Relaxed structures: Pm-3m TbMg(100) on I-42d CaGeN2(001)

2 cells of TbMg(100) on 1 of CaGeN2(001), with [01-1] along [010]; the film is strained by +1.5% and +1.5% in the plane and −1.6% along its normal. The learned potential PET-MAD placed the film on the substrate, for up to three pairs of terminations. DFT then relaxed up to 6 Å on each side of the interface, with the rest of the substrate held and the rest of the film rigid, and the same atoms of each slab alone.

The interface (11 Ca, 11 Ge, 8 Mg, 22 N and 8 Tb atoms), relaxed in r2SCAN+rVV10:
60
Lattice="5.4352 0 0 0 5.4352 0 0 0 48" pbc="T T F"
N 0.778 1.96 7.356
Ca 2.791 2.735 7.741
Ge 0.262 0.447 8.029
N 1.355 4.582 8.741
N 4.088 0.88 8.831
Ca 0.104 2.784 9.677
Ge 2.734 5.411 9.7
N 3.634 4.009 10.519
N 1.813 1.285 10.656
Ca 5.413 0.003 11.48
Ge 2.728 2.687 11.473
N 1.351 3.634 12.322
N 4.066 1.784 12.396
Ca 2.718 0 13.24
Ge 0 2.718 13.24
N 0.928 1.359 14.123
N 4.507 4.076 14.123
Ge 0 0 15.006
Ca 2.718 2.718 15.006
N 4.076 0.928 15.89
N 1.359 4.507 15.89
Ge 2.718 0 16.773
Ca 0 2.718 16.773
N 1.789 1.359 17.657
N 3.646 4.076 17.657
Ca 0 0 18.54
Ge 2.718 2.718 18.54
N 4.076 1.789 19.423
N 1.359 3.646 19.423
Ca 2.718 0 20.307
Ge 0 2.718 20.307
N 0.942 1.305 21.074
N 4.524 4.021 21.3
Ge 0.028 0.024 22.051
Ca 2.575 2.717 22.149
N 4.116 0.971 22.903
N 1.345 4.615 23.088
Ge 2.747 0.178 23.871
Ca 5.215 2.868 23.899
N 1.836 1.728 24.425
N 3.566 4.407 25.06
Ca 0.171 0.208 25.248
Ge 2.638 2.833 25.809
N 4.257 1.848 26.179
Tb 3.134 0.134 27.268
Tb 0.214 2.746 27.651
Mg 0.365 0.06 29.381
Mg 2.967 2.82 29.547
Tb 3.045 0.09 31.238
Tb 0.289 2.775 31.342
Mg 0.317 0.068 33.14
Mg 3.034 2.786 33.14
Tb 3.034 0.068 35.004
Tb 0.317 2.786 35.004
Mg 0.319 0.068 36.849
Mg 3.036 2.786 36.849
Tb 3.035 0.066 38.735
Tb 0.317 2.784 38.735
Mg 0.32 0.066 40.647
Mg 3.037 2.783 40.647

The strained slab of Pm-3m TbMg(100) alone (8 Mg and 8 Tb atoms), relaxed in r2SCAN+rVV10:
16
Lattice="5.4352 0 0 0 5.4352 0 0 0 26.88" pbc="T T F"
Tb 3.004 0.125 6.964
Tb 0.286 2.842 6.964
Mg 0.286 0.124 8.745
Mg 3.003 2.842 8.745
Tb 3.003 0.125 10.58
Tb 0.286 2.842 10.58
Mg 0.285 0.124 12.456
Mg 3.003 2.842 12.456
Tb 3.003 0.124 14.32
Tb 0.285 2.842 14.32
Mg 0.287 0.125 16.164
Mg 3.005 2.842 16.164
Tb 3.004 0.122 18.051
Tb 0.286 2.84 18.051
Mg 0.289 0.122 19.962
Mg 3.006 2.84 19.962

The interface (11 Ca, 11 Ge, 8 Mg, 22 N and 8 Tb atoms), relaxed in r2SCAN+rVV10:
60
Lattice="5.4352 0 0 0 5.4352 0 0 0 46.08" pbc="T T F"
N 0.778 1.96 6.682
Ca 2.791 2.735 7.067
Ge 0.262 0.447 7.355
N 1.355 4.582 8.067
N 4.088 0.88 8.158
Ca 0.104 2.784 9.003
Ge 2.734 5.411 9.026
N 3.634 4.009 9.845
N 1.813 1.285 9.982
Ca 5.413 0.003 10.806
Ge 2.728 2.687 10.8
N 1.351 3.634 11.649
N 4.066 1.784 11.722
Ca 2.718 0 12.566
Ge 0 2.718 12.566
N 0.928 1.359 13.449
N 4.507 4.076 13.449
Ge 0 0 14.333
Ca 2.718 2.718 14.333
N 4.076 0.928 15.216
N 1.359 4.507 15.216
Ge 2.718 0 16.099
Ca 0 2.718 16.099
N 1.789 1.359 16.983
N 3.646 4.076 16.983
Ca 0 0 17.866
Ge 2.718 2.718 17.866
N 4.076 1.789 18.75
N 1.359 3.646 18.75
Ca 2.718 0 19.633
Ge 0 2.718 19.633
N 0.941 1.316 20.418
N 4.522 4.026 20.619
Ge 0.033 0.022 21.386
Ca 2.618 2.69 21.479
N 4.142 0.954 22.28
N 1.371 4.576 22.35
Ca 5.29 2.879 23.135
Ge 2.748 0.105 23.183
N 1.841 1.65 23.753
N 3.583 4.3 24.319
Ca 0.115 0.253 24.721
Ge 2.665 2.722 25.118
N 4.166 1.776 25.827
Mg 3.113 5.375 26.34
Mg 0.29 2.881 26.645
Tb 3.039 2.635 28.119
Tb 0.355 0.059 28.476
Mg 0.335 2.767 30.139
Mg 3.063 5.41 30.18
Tb 0.341 0.014 32.011
Tb 3.059 2.732 32.011
Mg 3.059 0.014 33.875
Mg 0.341 2.732 33.875
Tb 0.341 0.015 35.747
Tb 3.058 2.732 35.747
Mg 3.061 0.016 37.615
Mg 0.344 2.733 37.615
Tb 0.343 0.013 39.413
Tb 3.061 2.731 39.413

The strained slab of Pm-3m TbMg(100) alone (8 Mg and 8 Tb atoms), relaxed in r2SCAN+rVV10:
16
Lattice="5.4352 0 0 0 5.4352 0 0 0 26.88" pbc="T T F"
Mg 0.323 2.682 6.9
Mg 3.041 5.399 6.9
Tb 3.041 2.682 8.847
Tb 0.323 5.4 8.847
Mg 0.323 2.682 10.714
Mg 3.04 5.4 10.714
Tb 3.04 2.682 12.561
Tb 0.322 5.4 12.561
Mg 0.322 2.682 14.425
Mg 3.04 5.4 14.425
Tb 3.039 2.683 16.296
Tb 0.322 5.4 16.296
Mg 0.325 2.684 18.164
Mg 3.042 5.401 18.164
Tb 3.042 2.681 19.962
Tb 0.324 5.399 19.962
